Relaxed structures: P212121 BaSiO3(001) on R-3m NaInS2(10-11)

4 cells of BaSiO3(001) on 4 of NaInS2(10-11), with [110] along [01-1-1]; the film is strained by +3.6% and −4.0% in the plane and +0.8% along its normal. The learned potential PET-MAD placed the film on the substrate, for up to three pairs of terminations. DFT then relaxed up to 6 Å on each side of the interface, with the rest of the substrate held and the rest of the film rigid, and the same atoms of each slab alone.

The interface (24 Ba, 24 In, 24 Na, 72 O, 48 S and 24 Si atoms), relaxed in r2SCAN+rVV10:
216
Lattice="-1.9038 6.6571 0 -13.3267 -6.6571 0 0 0 51.2" pbc="T T F"
Na -11.464 -3.022 6.707
Na -5.753 3.635 6.707
S -13.294 -1.043 7.103
S -5.679 -1.043 7.103
S -9.539 -1.166 7.164
S -3.827 5.491 7.164
In -13.341 -6.559 8.235
In -7.63 0.098 8.235
In -11.397 0.175 8.245
In -3.782 0.175 8.245
S -11.443 -4.712 8.875
S -9.5 1.886 8.919
S -5.732 1.945 8.875
S -1.885 1.886 8.919
Na -13.367 -2.717 9.612
Na -9.482 -2.739 9.624
Na -5.751 -2.717 9.612
Na -3.771 3.918 9.624
S -11.445 -0.771 10.611
S -7.596 -0.78 10.614
S -3.83 -0.771 10.611
S -1.885 5.877 10.614
In -13.326 0.911 11.385
In -9.52 0.898 11.364
In -5.711 0.911 11.385
In -1.905 0.898 11.364
S -13.327 -4.153 12.209
S -9.519 -4.153 12.209
S -7.615 2.504 12.209
S -3.808 2.504 12.209
Na -11.423 -2.178 12.993
Na -7.615 -2.178 12.993
Na -5.711 4.479 12.993
Na -1.904 4.479 12.993
S -13.327 -0.202 13.777
S -9.519 -0.202 13.777
S -5.711 -0.202 13.777
S -1.904 -0.202 13.777
In -13.327 -5.234 14.619
In -11.423 1.423 14.619
In -7.615 1.423 14.619
In -3.808 1.423 14.619
S -11.423 -3.609 15.461
S -7.615 -3.609 15.461
S -5.711 3.048 15.461
S -1.904 3.048 15.461
Na -13.327 -1.633 16.245
Na -9.519 -1.633 16.245
Na -5.711 -1.633 16.245
Na -3.808 5.024 16.245
S -13.327 -6.315 17.029
S -11.423 0.342 17.029
S -7.615 0.342 17.029
S -3.808 0.342 17.029
In -11.423 -4.69 17.871
In -9.519 1.967 17.871
In -5.711 1.967 17.871
In -1.904 1.967 17.871
S -13.327 -3.064 18.714
S -9.519 -3.064 18.714
S -7.615 3.593 18.714
S -3.808 3.593 18.714
Na -11.423 -1.089 19.497
Na -7.615 -1.089 19.497
Na -3.808 -1.089 19.497
Na -1.904 5.568 19.497
S -13.327 0.887 20.281
S -9.519 0.887 20.281
S -5.711 0.887 20.281
S -1.904 0.887 20.281
In -13.335 -4.152 21.075
In -9.491 -4.178 21.132
In -3.841 2.495 21.125
In -7.604 2.482 21.154
S -11.404 -2.489 21.85
S -1.911 4.188 21.822
S -7.615 -2.501 21.933
S -5.729 4.171 21.917
Na -13.318 -0.516 22.791
Na -1.971 -0.527 22.821
Na -9.479 -0.546 22.897
Na -5.695 -0.579 23.131
S -13.318 -5.124 23.544
S -7.619 1.43 23.573
S -3.797 1.514 23.617
S -11.417 1.431 23.655
In -11.428 -3.404 24.187
In -1.971 3.305 24.176
In -7.561 -3.457 24.305
In -5.687 3.208 24.321
S -13.394 -2.054 25.204
S -9.545 -2.204 25.325
S -3.792 4.639 25.266
S -5.652 -2.303 25.485
Na -0.206 0.079 25.763
Na -11.261 -0.266 26.181
O -0.595 0.3 27.84
O -5.049 1.978 27.843
O -11.881 -1.487 28.035
Ba -3.783 -0.372 28.033
Ba -7.852 1.444 28.071
O -7.505 -3.167 28.189
O -10.739 0.896 28.194
Ba -10.307 -3.548 28.295
Ba -1.331 4.558 28.299
O -6.305 -0.655 28.71
O -3.953 4.372 28.845
O -12.982 -3.994 28.89
Si -11.59 -0.23 28.958
Si -0.553 1.349 29.033
Si -4.872 3.067 28.989
Si -7.239 -1.898 29.096
O -2.13 1.844 29.328
O -8.729 -1.227 29.449
O -13.042 0.43 29.433
O -6.413 3.632 29.369
O -13.48 -5.991 30.506
O -10.968 -0.599 30.456
O -4.423 2.371 30.451
O -6.727 -2.411 30.62
Si -13.864 0.059 30.835
Si -2.955 1.649 30.768
Si -7.196 3.418 30.821
Si -9.589 -1.439 30.85
O -7.621 1.871 30.924
O -9.996 -2.988 31.009
O -14.133 -1.513 30.972
O -3.328 0.103 30.956
Ba -12.698 -3.475 31.742
Ba -5.974 -0.009 31.677
Ba -10.238 1.734 31.704
Ba -3.653 4.867 31.687
O -2.249 2.442 31.968
O -6.428 4.112 32.039
O -8.916 -0.698 32.094
O -13.217 0.861 32.058
O -12.105 -2.403 34.078
O -5.441 0.926 34.078
O -9.725 2.59 34.078
O -3.061 5.919 34.078
Ba -9.126 -1.758 34.437
Ba -13.41 -0.094 34.437
Ba -2.463 1.571 34.437
Ba -6.747 3.235 34.437
O -13.155 -4.746 35.01
O -6.492 -1.417 35.01
O -10.776 0.247 35.01
O -4.112 3.576 35.01
Si -12.248 -3.453 35.275
Si -5.585 -0.125 35.275
Si -9.868 1.54 35.275
Si -3.205 4.868 35.275
O -10.708 -3.954 35.666
O -4.045 -0.625 35.666
O -8.328 1.039 35.666
O -1.665 4.368 35.666
O -12.709 -2.774 36.725
O -6.045 0.555 36.725
O -10.329 2.219 36.725
O -3.666 5.548 36.725
Si -9.889 -3.732 37.102
Si -14.173 -2.068 37.102
Si -3.226 -0.404 37.102
Si -7.51 1.261 37.102
O -9.529 -2.19 37.327
O -13.812 -0.525 37.327
O -2.865 1.139 37.327
O -7.149 2.803 37.327
Ba -13.47 -5.248 37.977
Ba -6.807 -1.92 37.977
Ba -11.091 -0.255 37.977
Ba -4.427 3.073 37.977
O -10.565 -4.544 38.302
O -3.901 -1.215 38.302
O -8.185 0.449 38.302
O -1.522 3.778 38.302
O -7.274 -2.88 40.341
O -11.558 -1.216 40.341
O -0.611 0.449 40.341
O -4.894 2.113 40.341
Ba -10.333 -3.557 40.73
Ba -14.616 -1.893 40.73
Ba -3.669 -0.229 40.73
Ba -7.953 1.435 40.73
O -12.955 -3.885 41.411
O -6.291 -0.556 41.411
O -10.575 1.108 41.411
O -3.911 4.436 41.411
Si -7.2 -1.874 41.578
Si -11.483 -0.21 41.578
Si -0.536 1.455 41.578
Si -4.82 3.119 41.578
O -8.763 -1.414 41.907
O -13.046 0.251 41.907
O -2.099 1.915 41.907
O -6.383 3.579 41.907
O -13.415 -5.91 43.017
O -6.752 -2.581 43.017
O -11.035 -0.917 43.017
O -4.372 2.412 43.017
Si -9.531 -1.575 43.399
Si -13.815 0.09 43.399
Si -2.868 1.754 43.399
Si -7.151 3.418 43.399
O -9.892 -3.116 43.63
O -14.176 -1.451 43.63
O -3.229 0.213 43.63
O -7.513 1.877 43.63
Ba -12.673 -3.425 44.198
Ba -6.01 -0.097 44.198
Ba -10.294 1.567 44.198
Ba -3.63 4.896 44.198
O -8.809 -0.683 44.491
O -13.093 0.981 44.491
O -2.146 2.645 44.491
O -6.43 4.31 44.491

The strained slab of P212121 BaSiO3(001) alone (24 Ba, 72 O and 24 Si atoms), relaxed in r2SCAN+rVV10:
120
Lattice="-1.9038 6.6571 0 -13.3267 -6.6571 0 0 0 30.24" pbc="T T F"
O -7.41 -2.984 6.825
O -11.692 -1.319 6.824
O -0.744 0.345 6.825
O -5.031 2.009 6.825
Ba -10.322 -3.526 7.144
Ba -14.606 -1.862 7.144
Ba -3.66 -0.198 7.144
Ba -7.943 1.466 7.144
O -12.967 -3.894 7.665
O -6.304 -0.567 7.662
O -10.588 1.098 7.665
O -3.924 4.427 7.662
Si -7.226 -1.854 7.918
Si -11.509 -0.19 7.919
Si -0.562 1.475 7.92
Si -4.846 3.139 7.918
O -8.758 -1.28 8.311
O -13.042 0.383 8.311
O -2.094 2.049 8.311
O -6.377 3.714 8.311
O -13.424 -5.796 9.417
O -6.761 -2.468 9.416
O -11.045 -0.805 9.417
O -4.381 2.526 9.416
Si -9.582 -1.534 9.733
Si -13.866 0.13 9.734
Si -2.919 1.795 9.733
Si -7.203 3.459 9.733
O -9.947 -3.094 9.869
O -14.231 -1.43 9.871
O -3.285 0.235 9.868
O -7.567 1.899 9.868
Ba -12.658 -3.357 10.602
Ba -5.997 -0.029 10.602
Ba -10.28 1.634 10.602
Ba -3.616 4.964 10.602
O -8.891 -0.778 10.961
O -13.173 0.886 10.961
O -2.228 2.55 10.961
O -6.512 4.214 10.961
O -12.124 -2.385 12.992
O -5.461 0.944 12.992
O -9.745 2.608 12.992
O -3.081 5.937 12.992
Ba -9.146 -1.74 13.351
Ba -13.43 -0.075 13.351
Ba -2.483 1.589 13.351
Ba -6.767 3.253 13.351
O -13.175 -4.727 13.924
O -6.512 -1.399 13.924
O -10.795 0.265 13.924
O -4.132 3.594 13.924
Si -12.268 -3.435 14.19
Si -5.605 -0.106 14.19
Si -9.888 1.558 14.19
Si -3.225 4.887 14.19
O -10.728 -3.935 14.581
O -4.064 -0.607 14.581
O -8.348 1.057 14.581
O -1.685 4.386 14.581
O -12.729 -2.756 15.639
O -6.065 0.573 15.639
O -10.349 2.237 15.639
O -3.686 5.566 15.639
Si -9.909 -3.714 16.017
Si -14.193 -2.05 16.017
Si -3.246 -0.385 16.017
Si -7.53 1.279 16.017
O -9.548 -2.171 16.242
O -13.832 -0.507 16.242
O -2.885 1.157 16.242
O -7.169 2.822 16.242
Ba -13.49 -5.23 16.891
Ba -6.827 -1.901 16.891
Ba -11.11 -0.237 16.891
Ba -4.447 3.092 16.891
O -10.585 -4.525 17.217
O -3.921 -1.197 17.217
O -8.205 0.467 17.217
O -1.541 3.796 17.217
O -7.294 -2.862 19.256
O -11.577 -1.197 19.256
O -0.63 0.467 19.256
O -4.914 2.131 19.256
Ba -10.353 -3.539 19.645
Ba -14.636 -1.875 19.645
Ba -3.689 -0.21 19.645
Ba -7.973 1.454 19.645
O -12.974 -3.867 20.326
O -6.311 -0.538 20.326
O -10.595 1.126 20.326
O -3.931 4.455 20.326
Si -7.22 -1.856 20.493
Si -11.503 -0.191 20.493
Si -0.556 1.473 20.493
Si -4.84 3.137 20.493
O -8.783 -1.395 20.822
O -13.066 0.269 20.822
O -2.119 1.933 20.822
O -6.403 3.597 20.822
O -13.435 -5.891 21.931
O -6.771 -2.563 21.931
O -11.055 -0.899 21.931
O -4.392 2.43 21.931
Si -9.551 -1.556 22.313
Si -13.834 0.108 22.313
Si -2.888 1.772 22.313
Si -7.171 3.437 22.313
O -9.912 -3.097 22.545
O -14.196 -1.433 22.545
O -3.249 0.231 22.545
O -7.533 1.895 22.545
Ba -12.693 -3.407 23.113
Ba -6.03 -0.079 23.113
Ba -10.314 1.586 23.113
Ba -3.65 4.914 23.113
O -8.829 -0.665 23.406
O -13.113 0.999 23.406
O -2.166 2.664 23.406
O -6.45 4.328 23.406
